Relaxed structures from a DFT study of these cases:
- a layer of atomic N on the Ni/Si-terminated NiSi(111) surface; axes b < a < c, 5.2 N atoms/nm²
- subsurface interstitial N under the Ni/Si-terminated NiSi(111) surface; axes b < a < c
- inward diffusion of N at the Ni/Si-terminated NiSi(111) surface; axes b < a < c
- outward diffusion of N at the Ni/Si-terminated NiSi(111) surface; axes b < a < c
- the transition state for diffusion of N into the Ni/Si-terminated NiSi(111) surface; axes b < a < c

They can include metastable forms, forms that only their symmetry keeps from distorting, and reference structures, such as a clean host or a free molecule. Many lattices were held, and may come from another functional. Learned potentials proposed many of the starting structures, and made any amorphous part.

A slab (4 N, 36 Ni and 40 Si atoms), relaxed in rev-vdW-DF2 with the first 26 atoms held:
80
Lattice="10.154 0 0 -0.47 7.5943 0 0 0 24.3" pbc="T T F"
Si 8.977 0.833 5.5
Si 3.665 4.63 5.5
Ni 1.128 0.699 5.714
Ni 5.97 4.496 5.714
Si 5.958 2.223 5.849
Si 0.646 6.02 5.849
Si 3.379 1.497 5.925
Si 8.221 5.294 5.925
Ni 8.209 3.022 6.06
Ni 2.897 6.819 6.06
Si 0.36 2.887 6.274
Si 5.202 6.684 6.274
Ni 7.278 0.711 7.01
Ni 1.966 4.508 7.01
Ni 4.285 3.147 7.279
Ni 9.127 6.944 7.279
Si 1.049 0.97 8.015
Si 5.891 4.768 8.015
Ni 3.354 0.836 8.229
Ni 8.196 4.633 8.229
Si 5.605 1.635 8.44
Si 8.184 2.361 8.365
Si 0.293 5.432 8.44
Si 2.872 6.158 8.365
Ni 0.281 3.159 8.575
Ni 5.123 6.956 8.575
Si 7.431 6.82 8.722
Si 2.592 3.015 8.787
Ni 9.506 0.91 9.64
Ni 4.184 4.642 9.567
Ni 6.497 3.271 9.83
Ni 1.175 7.108 9.828
Si 8.069 4.965 10.441
Si 3.239 1.104 10.565
Ni 0.297 4.916 10.708
Ni 5.555 0.984 10.843
Si 0.283 2.643 10.84
Si 5.04 6.298 10.908
Si 7.751 1.705 10.992
Si 2.508 5.575 11.042
Ni 7.25 7.04 10.983
Ni 2.515 3.3 11.113
Si 4.814 3.149 11.368
Si 9.562 7.003 11.399
Ni 1.439 1.059 12.044
Ni 6.408 4.803 12.043
Ni 8.903 3.835 12.171
Ni 3.377 7.22 12.364
N 8.192 2.133 12.668
Si 0.277 5.225 13.073
Si 5.472 1.128 13.241
Si 7.309 6.512 13.347
Si 2.516 2.659 13.405
Si 4.756 5.609 13.45
Si 9.863 1.91 13.452
Ni 2.544 5.013 13.563
Ni 4.781 3.32 13.676
Si 7.14 3.329 13.756
Ni 9.542 7.249 13.804
Si 1.666 7.309 13.874
Ni 7.633 1.017 14.132
Ni 8.592 4.952 14.476
Ni 0.775 3.589 14.604
Ni 3.682 1.174 14.81
Ni 5.408 7.165 14.954
Ni 0.81 5.866 15.553
Ni 9.284 2.128 15.682
Ni 4.741 4.891 15.763
Si 3.215 6.682 15.768
Si 1.864 2.01 15.984
Si 6.97 5.849 16.049
Si 4.95 2.645 16.062
Ni 7.252 3.598 16.07
Si 2.507 4.38 16.082
Si 7.392 0.943 16.345
Si 9.513 7.405 16.321
Si 9.479 4.272 16.476
N 0.58 1.267 16.84
N 6.262 2.066 17.007
N 7.851 7.123 16.962

A slab (4 N, 36 Ni and 40 Si atoms), relaxed in rev-vdW-DF2 with the first 26 atoms held:
80
Lattice="10.154 0 0 -0.47 7.5943 0 0 0 24.3" pbc="T T F"
Si 8.977 0.833 5.5
Si 3.665 4.63 5.5
Ni 1.128 0.699 5.714
Ni 5.97 4.496 5.714
Si 5.958 2.223 5.849
Si 0.646 6.02 5.849
Si 3.379 1.497 5.925
Si 8.221 5.294 5.925
Ni 8.209 3.022 6.06
Ni 2.897 6.819 6.06
Si 0.36 2.887 6.274
Si 5.202 6.684 6.274
Ni 7.278 0.711 7.01
Ni 1.966 4.508 7.01
Ni 4.285 3.147 7.279
Ni 9.127 6.944 7.279
Si 1.049 0.97 8.015
Si 5.891 4.768 8.015
Ni 3.354 0.836 8.229
Ni 8.196 4.633 8.229
Si 5.605 1.635 8.44
Si 8.184 2.361 8.365
Si 0.293 5.432 8.44
Si 2.872 6.158 8.365
Ni 0.281 3.159 8.575
Ni 5.123 6.956 8.575
Si 2.588 3.052 8.773
Si 7.438 6.825 8.778
Ni 9.516 0.882 9.58
Ni 4.184 4.712 9.652
Ni 1.143 7.077 9.713
Ni 6.546 3.3 9.83
Si 3.496 1.225 10.44
Si 8.184 4.935 10.502
Ni 0.363 4.838 10.74
Ni 5.716 1.02 10.82
Si 0.268 2.577 10.868
Si 5.231 6.295 10.944
Si 7.892 1.812 11.084
Ni 2.58 3.255 11.104
Ni 7.385 7.127 11.097
Si 2.58 5.617 11.199
Si 9.628 6.958 11.341
N 2.376 7.435 11.279
Si 4.904 3.183 11.411
Ni 1.488 1.025 11.993
Ni 6.579 4.767 12.09
Ni 8.831 3.514 12.278
Ni 3.804 7.197 12.665
Si 0.34 5.182 13.017
Si 5.677 1.326 13.183
Si -0.02 1.985 13.427
Si 2.591 2.683 13.394
Si 7.432 6.496 13.426
Ni 2.659 5.068 13.539
Si 4.965 5.545 13.521
Ni 7.941 1.169 13.556
Ni 4.843 3.362 13.746
Ni 9.677 7.275 13.7
Si 7.225 3.348 13.927
Si 1.794 7.35 13.91
Ni 8.751 4.949 14.488
Ni 0.952 3.688 14.634
Ni 3.805 1.237 14.791
Ni 5.557 7.3 14.789
Ni 9.266 2.406 15.527
Ni 0.914 5.937 15.555
Ni 4.866 5.018 15.84
Si 3.353 6.789 15.785
Si 2.02 2.097 15.95
Si 7.499 1.081 16.047
Si 5.036 2.755 16.034
Si 7.064 5.977 16.016
Si 2.635 4.476 16.072
Ni 7.29 3.774 16.207
Si 9.627 7.524 16.187
N 0.592 1.45 16.633
Si 9.548 4.438 16.582
N 7.96 7.323 16.764
N 6.386 2.111 16.873

A slab (4 N, 36 Ni and 40 Si atoms), relaxed in rev-vdW-DF2 with the first 26 atoms held:
80
Lattice="10.154 0 0 -0.47 7.5943 0 0 0 24.3" pbc="T T F"
Si 8.977 0.833 5.5
Si 3.665 4.63 5.5
Ni 1.128 0.699 5.714
Ni 5.97 4.496 5.714
Si 5.958 2.223 5.849
Si 0.646 6.02 5.849
Si 3.379 1.497 5.925
Si 8.221 5.294 5.925
Ni 8.209 3.022 6.06
Ni 2.897 6.819 6.06
Si 0.36 2.887 6.274
Si 5.202 6.684 6.274
Ni 7.278 0.711 7.01
Ni 1.966 4.508 7.01
Ni 4.285 3.147 7.279
Ni 9.127 6.944 7.279
Si 1.049 0.97 8.015
Si 5.891 4.768 8.015
Ni 3.354 0.836 8.229
Ni 8.196 4.633 8.229
Si 5.605 1.635 8.44
Si 8.184 2.361 8.365
Si 0.293 5.432 8.44
Si 2.872 6.158 8.365
Ni 0.281 3.159 8.575
Ni 5.123 6.956 8.575
Si 2.586 3.024 8.766
Si 7.428 6.819 8.77
Ni 9.494 0.867 9.545
Ni 4.2 4.655 9.551
Ni 6.494 3.296 9.813
Ni 1.192 7.098 9.786
Si 3.249 1.128 10.527
Si 8.102 4.916 10.536
Ni 0.273 4.794 10.747
Ni 5.545 1.01 10.76
Si 0.205 2.521 10.911
Si 2.52 5.583 10.928
Si 5.075 6.33 10.896
Si 7.788 1.791 11.016
Ni 2.475 3.295 11.062
Ni 7.322 7.129 11.074
Si 4.792 3.189 11.339
Si 9.628 6.962 11.26
Ni 1.548 0.979 12.022
Ni 6.404 4.834 12.061
Ni 8.693 3.451 12.312
Ni 3.36 7.241 12.33
Si 5.413 1.31 13.113
Si 0.13 5.101 13.061
Ni 2.438 4.906 13.167
Ni 7.751 1.225 13.381
Si 2.489 2.609 13.36
Si 7.198 6.591 13.367
Si -0.05 1.906 13.455
Si 4.66 5.702 13.464
Ni 9.483 7.245 13.499
Ni 4.668 3.441 13.659
Si 6.949 3.388 13.864
Si 1.636 7.087 13.859
Ni 8.446 5.062 14.366
Ni 3.689 1.188 14.775
Ni 0.949 3.642 14.806
Ni 5.488 7.407 14.757
Ni 8.843 2.707 15.104
Si 2.563 5.077 15.498
Ni 4.838 5.117 15.755
Si 7.326 1.28 15.988
Si 1.92 2.072 16.031
Si 6.983 6.173 15.987
Si 4.765 2.869 16.061
Ni 1.579 7.057 16.133
Ni 7.131 3.97 16.205
Si 9.577 4.585 16.249
Si 3.849 7.107 16.332
N 6.221 2.325 16.821
N 7.786 7.575 16.84
N 1.012 1.029 17.017
Si 9.476 7.486 17.034
N 0.036 5.964 17.062

A slab (4 N, 36 Ni and 40 Si atoms), relaxed in rev-vdW-DF2 with the first 26 atoms held:
80
Lattice="10.154 0 0 -0.47 7.5943 0 0 0 24.3" pbc="T T F"
Si 8.977 0.833 5.5
Si 3.665 4.63 5.5
Ni 1.128 0.699 5.714
Ni 5.97 4.496 5.714
Si 5.958 2.223 5.849
Si 0.646 6.02 5.849
Si 3.379 1.497 5.925
Si 8.221 5.294 5.925
Ni 8.209 3.022 6.06
Ni 2.897 6.819 6.06
Si 0.36 2.887 6.274
Si 5.202 6.684 6.274
Ni 7.278 0.711 7.01
Ni 1.966 4.508 7.01
Ni 4.285 3.147 7.279
Ni 9.127 6.944 7.279
Si 1.049 0.97 8.015
Si 5.891 4.768 8.015
Ni 3.354 0.836 8.229
Ni 8.196 4.633 8.229
Si 5.605 1.635 8.44
Si 8.184 2.361 8.365
Si 0.293 5.432 8.44
Si 2.872 6.158 8.365
Ni 0.281 3.159 8.575
Ni 5.123 6.956 8.575
Si 2.585 3.016 8.766
Si 7.432 6.824 8.768
Ni 4.189 4.652 9.544
Ni 9.501 0.863 9.563
Ni 6.514 3.3 9.81
Ni 1.188 7.098 9.819
Si 3.24 1.122 10.539
Si 8.099 4.949 10.52
Ni 5.552 0.997 10.71
Ni 0.259 4.808 10.726
Si 0.233 2.522 10.9
Si 5.075 6.314 10.881
Si 7.797 1.778 11.015
Si 2.511 5.58 10.975
Ni 2.468 3.302 11.069
Ni 7.313 7.121 11.079
Si 4.791 3.183 11.299
Si 9.632 6.993 11.338
Ni 1.57 1.024 12.111
Ni 6.411 4.806 12.052
Ni 8.689 3.47 12.263
Ni 3.401 7.239 12.328
Si 5.528 1.334 12.991
Si 0.115 5.136 13.022
Ni 2.452 5.023 13.306
Ni 7.785 1.203 13.421
Si 10.022 1.962 13.443
Si 2.429 2.751 13.387
Si 4.681 5.662 13.406
Si 7.238 6.529 13.382
Ni 4.711 3.441 13.619
Ni 9.492 7.274 13.663
Si 7.039 3.364 13.885
Si 1.659 7.16 13.873
Ni 3.801 1.256 14.4
Ni 8.524 4.986 14.467
Ni 0.813 3.708 14.697
Ni 5.39 7.37 14.654
Ni 8.935 2.55 15.424
N 2.51 0.16 15.633
Ni 4.613 5.143 15.733
Ni 0.529 6.004 15.653
Si 2.453 4.669 15.87
Si 6.805 6.06 15.949
Si 7.129 1.214 15.982
Si 1.872 1.886 16.025
Si 4.623 2.813 15.956
Si 9.694 0.055 16.099
Ni 6.98 3.877 16.17
Si 3.695 7.234 16.262
N 0.242 1.572 16.506
Si 9.228 4.513 16.617
N 7.586 7.461 16.721
N 6.039 2.282 16.799

A slab (4 N, 36 Ni and 40 Si atoms), relaxed in rev-vdW-DF2 with the first 26 atoms held:
80
Lattice="10.154 0 0 -0.47 7.5943 0 0 0 24.3" pbc="T T F"
Si 8.977 0.833 5.5
Si 3.665 4.63 5.5
Ni 1.128 0.699 5.714
Ni 5.97 4.496 5.714
Si 5.958 2.223 5.849
Si 0.646 6.02 5.849
Si 3.379 1.497 5.925
Si 8.221 5.294 5.925
Ni 8.209 3.022 6.06
Ni 2.897 6.819 6.06
Si 0.36 2.887 6.274
Si 5.202 6.684 6.274
Ni 7.278 0.711 7.01
Ni 1.966 4.508 7.01
Ni 4.285 3.147 7.279
Ni 9.127 6.944 7.279
Si 1.049 0.97 8.015
Si 5.891 4.768 8.015
Ni 3.354 0.836 8.229
Ni 8.196 4.633 8.229
Si 5.605 1.635 8.44
Si 8.184 2.361 8.365
Si 0.293 5.432 8.44
Si 2.872 6.158 8.365
Ni 0.281 3.159 8.575
Ni 5.123 6.956 8.575
Si 2.59 3.023 8.778
Si 7.427 6.825 8.763
Ni 9.503 0.863 9.556
Ni 4.185 4.658 9.576
Ni 6.523 3.286 9.819
Ni 1.206 7.092 9.803
Si 8.101 4.969 10.491
Si 3.27 1.085 10.556
Ni 5.568 0.991 10.738
Ni 0.276 4.832 10.699
Si 0.229 2.564 10.856
Si 5.06 6.322 10.9
Si 7.806 1.77 11.035
Ni 2.503 3.29 11.09
Si 2.496 5.585 11.087
Ni 7.314 7.116 11.082
Si 4.812 3.153 11.318
Si 9.633 7.006 11.322
Ni 1.527 1.045 11.995
Ni 6.421 4.795 12.035
Ni 8.696 3.508 12.199
Ni 3.388 7.239 12.448
Si 5.589 1.263 13.046
Si 0.19 5.222 12.954
Si 9.994 2.009 13.369
Si 4.735 5.607 13.393
Si 7.299 6.49 13.387
Ni 7.83 1.17 13.505
Si 2.458 2.681 13.452
Ni 2.518 4.986 13.515
Ni 4.742 3.372 13.612
Ni 9.524 7.298 13.648
Si 7.079 3.338 13.846
Si 1.621 7.549 13.997
Ni 8.593 4.933 14.401
Ni 0.689 3.794 14.589
Ni 4.12 1.154 14.738
Ni 5.529 7.244 14.713
N 2.27 1.526 14.873
Ni 9.179 2.286 15.512
Ni 0.842 6.027 15.531
Ni 4.745 4.957 15.72
Si 3.303 6.723 15.685
Si 6.934 5.901 15.945
Si 7.397 1.001 16.04
Si 5.05 2.746 15.995
Si 2.492 4.443 16.048
Ni 7.253 3.723 16.145
Si 1.389 2.295 16.166
Si 9.476 7.443 16.358
Si 9.466 4.448 16.482
N 7.778 7.205 16.787
N 6.376 2.114 16.885
N 0.252 1.365 16.993

A slab (4 N, 36 Ni and 40 Si atoms), relaxed in rev-vdW-DF2 with the first 26 atoms held:
80
Lattice="10.154 0 0 -0.47 7.5943 0 0 0 24.3" pbc="T T F"
Si 8.977 0.833 5.5
Si 3.665 4.63 5.5
Ni 1.128 0.699 5.714
Ni 5.97 4.496 5.714
Si 5.958 2.223 5.849
Si 0.646 6.02 5.849
Si 3.379 1.497 5.925
Si 8.221 5.294 5.925
Ni 8.209 3.022 6.06
Ni 2.897 6.819 6.06
Si 0.36 2.887 6.274
Si 5.202 6.684 6.274
Ni 7.278 0.711 7.01
Ni 1.966 4.508 7.01
Ni 4.285 3.147 7.279
Ni 9.127 6.944 7.279
Si 1.049 0.97 8.015
Si 5.891 4.768 8.015
Ni 3.354 0.836 8.229
Ni 8.196 4.633 8.229
Si 5.605 1.635 8.44
Si 8.184 2.361 8.365
Si 0.293 5.432 8.44
Si 2.872 6.158 8.365
Ni 0.281 3.159 8.575
Ni 5.123 6.956 8.575
Si 2.584 3.011 8.759
Si 7.432 6.825 8.765
Ni 4.183 4.664 9.535
Ni 9.495 0.871 9.562
Ni 6.511 3.293 9.806
Ni 1.179 7.099 9.814
Si 8.127 4.95 10.498
Si 3.213 1.098 10.587
Ni 5.54 0.994 10.701
Ni 0.264 4.806 10.729
Si 0.234 2.51 10.937
Si 5.088 6.32 10.856
Si 7.79 1.785 11.033
Ni 2.451 3.308 11.04
Si 2.496 5.603 10.991
Ni 7.314 7.122 11.07
Si 4.768 3.16 11.267
Si 9.629 7.008 11.335
Ni 6.443 4.779 11.995
Ni 1.546 0.98 12.166
Ni 8.7 3.493 12.262
Ni 3.423 7.217 12.387
Si 5.448 1.326 13
Si 0.128 5.281 13.036
Ni 2.454 4.926 13.211
Si 4.73 5.547 13.26
Ni 7.718 1.179 13.413
Si 2.326 2.741 13.371
Si 7.182 6.511 13.39
Si 9.965 1.983 13.494
Ni 4.661 3.387 13.575
Ni 9.387 7.31 13.631
Si 6.996 3.323 13.839
Ni 8.443 4.952 14.431
Ni 3.65 1.255 14.465
Ni 5.273 7.285 14.575
Ni 0.652 3.823 14.671
Si 1.581 0.171 14.759
Si 3.061 6.523 14.785
Ni 8.791 2.479 15.459
Ni 4.435 5.011 15.707
Ni 0.215 5.991 15.819
N 2.267 1.304 15.884
Si 4.588 2.798 15.855
Si 7.008 1.108 15.966
Si 6.589 6.007 15.968
Ni 6.798 3.818 16.115
Si 2.139 4.682 16.274
Si 1.117 2.435 16.416
Si 8.945 4.468 16.626
Si 9.095 7.567 16.722
N 5.881 2.149 16.756
N 7.361 7.359 16.814
N 9.872 1.638 16.995

A slab (4 N, 36 Ni and 40 Si atoms), relaxed in rev-vdW-DF2 with the first 26 atoms held:
80
Lattice="10.154 0 0 -0.47 7.5943 0 0 0 24.3" pbc="T T F"
Si 8.977 0.833 5.5
Si 3.665 4.63 5.5
Ni 1.128 0.699 5.714
Ni 5.97 4.496 5.714
Si 5.958 2.223 5.849
Si 0.646 6.02 5.849
Si 3.379 1.497 5.925
Si 8.221 5.294 5.925
Ni 8.209 3.022 6.06
Ni 2.897 6.819 6.06
Si 0.36 2.887 6.274
Si 5.202 6.684 6.274
Ni 7.278 0.711 7.01
Ni 1.966 4.508 7.01
Ni 4.285 3.147 7.279
Ni 9.127 6.944 7.279
Si 1.049 0.97 8.015
Si 5.891 4.768 8.015
Ni 3.354 0.836 8.229
Ni 8.196 4.633 8.229
Si 5.605 1.635 8.44
Si 8.184 2.361 8.365
Si 0.293 5.432 8.44
Si 2.872 6.158 8.365
Ni 0.281 3.159 8.575
Ni 5.123 6.956 8.575
Si 2.589 3.02 8.722
Si 7.431 6.829 8.782
Ni 9.498 0.845 9.554
Ni 4.185 4.692 9.611
Ni 6.488 3.303 9.821
Ni 1.211 7.088 9.823
Si 3.28 1.141 10.533
Si 8.077 4.946 10.517
Ni 0.16 4.796 10.623
Ni 5.581 1.056 10.767
Si 0.2 2.493 10.868
Si 5.119 6.36 10.916
Si 7.821 1.815 11.022
Ni 2.424 3.279 10.952
Si 2.577 5.71 11.049
Ni 7.351 7.144 11.107
Si 9.668 6.994 11.343
Si 4.776 3.216 11.372
Ni 1.618 1.081 12.092
Ni 6.465 4.831 12.073
Ni 8.791 3.484 12.316
N 1.877 4.69 12.385
Ni 3.539 7.367 12.401
Si 0.218 5.087 13.018
Si 5.61 1.416 13.095
Ni 7.884 1.239 13.356
Si 2.553 3.03 13.35
Si 4.863 5.739 13.441
Si 7.366 6.563 13.416
Si 0.077 2.045 13.505
Ni 4.822 3.498 13.709
Ni 9.671 7.281 13.658
Si 7.136 3.461 13.911
Si 1.799 7.428 13.922
Ni 2.748 5.279 14.139
Ni 8.711 5.077 14.553
Ni 3.844 1.352 14.655
Ni 5.557 7.455 14.714
Ni 0.971 3.691 15.035
Ni 8.945 2.584 15.25
Ni 4.888 5.163 15.783
Ni 0.962 6.26 15.788
Si 3.461 6.939 15.754
Si 9.762 0.468 15.882
Si 2.073 1.898 15.963
Si 4.825 2.92 16.047
Si 7.036 6.135 16.013
Si 7.27 1.278 16.062
Ni 7.196 3.927 16.236
Si 2.639 4.645 16.416
N 1.167 0.552 16.601
Si 9.506 4.427 16.609
N 7.82 7.554 16.749
N 6.199 2.335 16.91

A slab (4 N, 36 Ni and 40 Si atoms), relaxed in rev-vdW-DF2 with the first 26 atoms held:
80
Lattice="10.154 0 0 -0.47 7.5943 0 0 0 24.3" pbc="T T F"
Si 8.977 0.833 5.5
Si 3.665 4.63 5.5
Ni 1.128 0.699 5.714
Ni 5.97 4.496 5.714
Si 5.958 2.223 5.849
Si 0.646 6.02 5.849
Si 3.379 1.497 5.925
Si 8.221 5.294 5.925
Ni 8.209 3.022 6.06
Ni 2.897 6.819 6.06
Si 0.36 2.887 6.274
Si 5.202 6.684 6.274
Ni 7.278 0.711 7.01
Ni 1.966 4.508 7.01
Ni 4.285 3.147 7.279
Ni 9.127 6.944 7.279
Si 1.049 0.97 8.015
Si 5.891 4.768 8.015
Ni 3.354 0.836 8.229
Ni 8.196 4.633 8.229
Si 5.605 1.635 8.44
Si 8.184 2.361 8.365
Si 0.293 5.432 8.44
Si 2.872 6.158 8.365
Ni 0.281 3.159 8.575
Ni 5.123 6.956 8.575
Si 2.583 3.006 8.703
Si 7.435 6.826 8.787
Ni 4.194 4.674 9.544
Ni 9.498 0.854 9.57
Ni 6.484 3.304 9.822
Ni 1.181 7.105 9.81
Si 3.239 1.144 10.511
Si 8.091 4.932 10.538
Ni 5.538 1.043 10.773
Ni 0.256 4.808 10.752
Si 0.221 2.538 10.884
Ni 2.459 3.299 10.937
Si 5.065 6.348 10.881
Si 7.793 1.776 10.978
Si 2.49 5.573 10.982
Ni 7.328 7.118 11.118
Si 4.752 3.245 11.356
Si 9.66 6.973 11.36
Ni 1.567 1.087 12.11
Ni 6.389 4.841 12.062
Ni 8.661 3.436 12.307
Ni 3.374 7.277 12.288
Si 5.42 1.409 13.082
Si 0.048 4.972 13.072
Si 2.566 2.974 13.186
Ni 7.699 1.208 13.33
Si 9.952 1.811 13.364
Si 4.751 5.785 13.422
Si 7.27 6.539 13.439
Ni 4.75 3.551 13.738
Ni 9.597 7.166 13.706
N 1.389 4.114 13.79
Si 7.04 3.492 13.911
Si 1.729 7.339 13.889
Ni 2.75 5.313 14.353
Ni 3.642 1.471 14.609
Ni 8.583 5.094 14.667
Ni 5.466 7.499 14.725
Ni 8.905 2.643 15.131
Ni 0.859 4.007 15.647
Ni 4.831 5.241 15.819
Si 3.428 7.092 15.796
Si 9.735 0.569 15.897
Si 7.204 1.339 16.027
Si 6.97 6.203 16.039
Ni 1.142 6.592 15.968
Si 1.985 2.087 16.066
Si 4.681 2.969 16.09
Ni 7.035 3.94 16.21
N 8.241 0.047 16.732
N 1.095 0.744 16.704
Si 2.689 4.858 16.712
Si 9.166 4.281 16.829
N 6.078 2.329 16.881
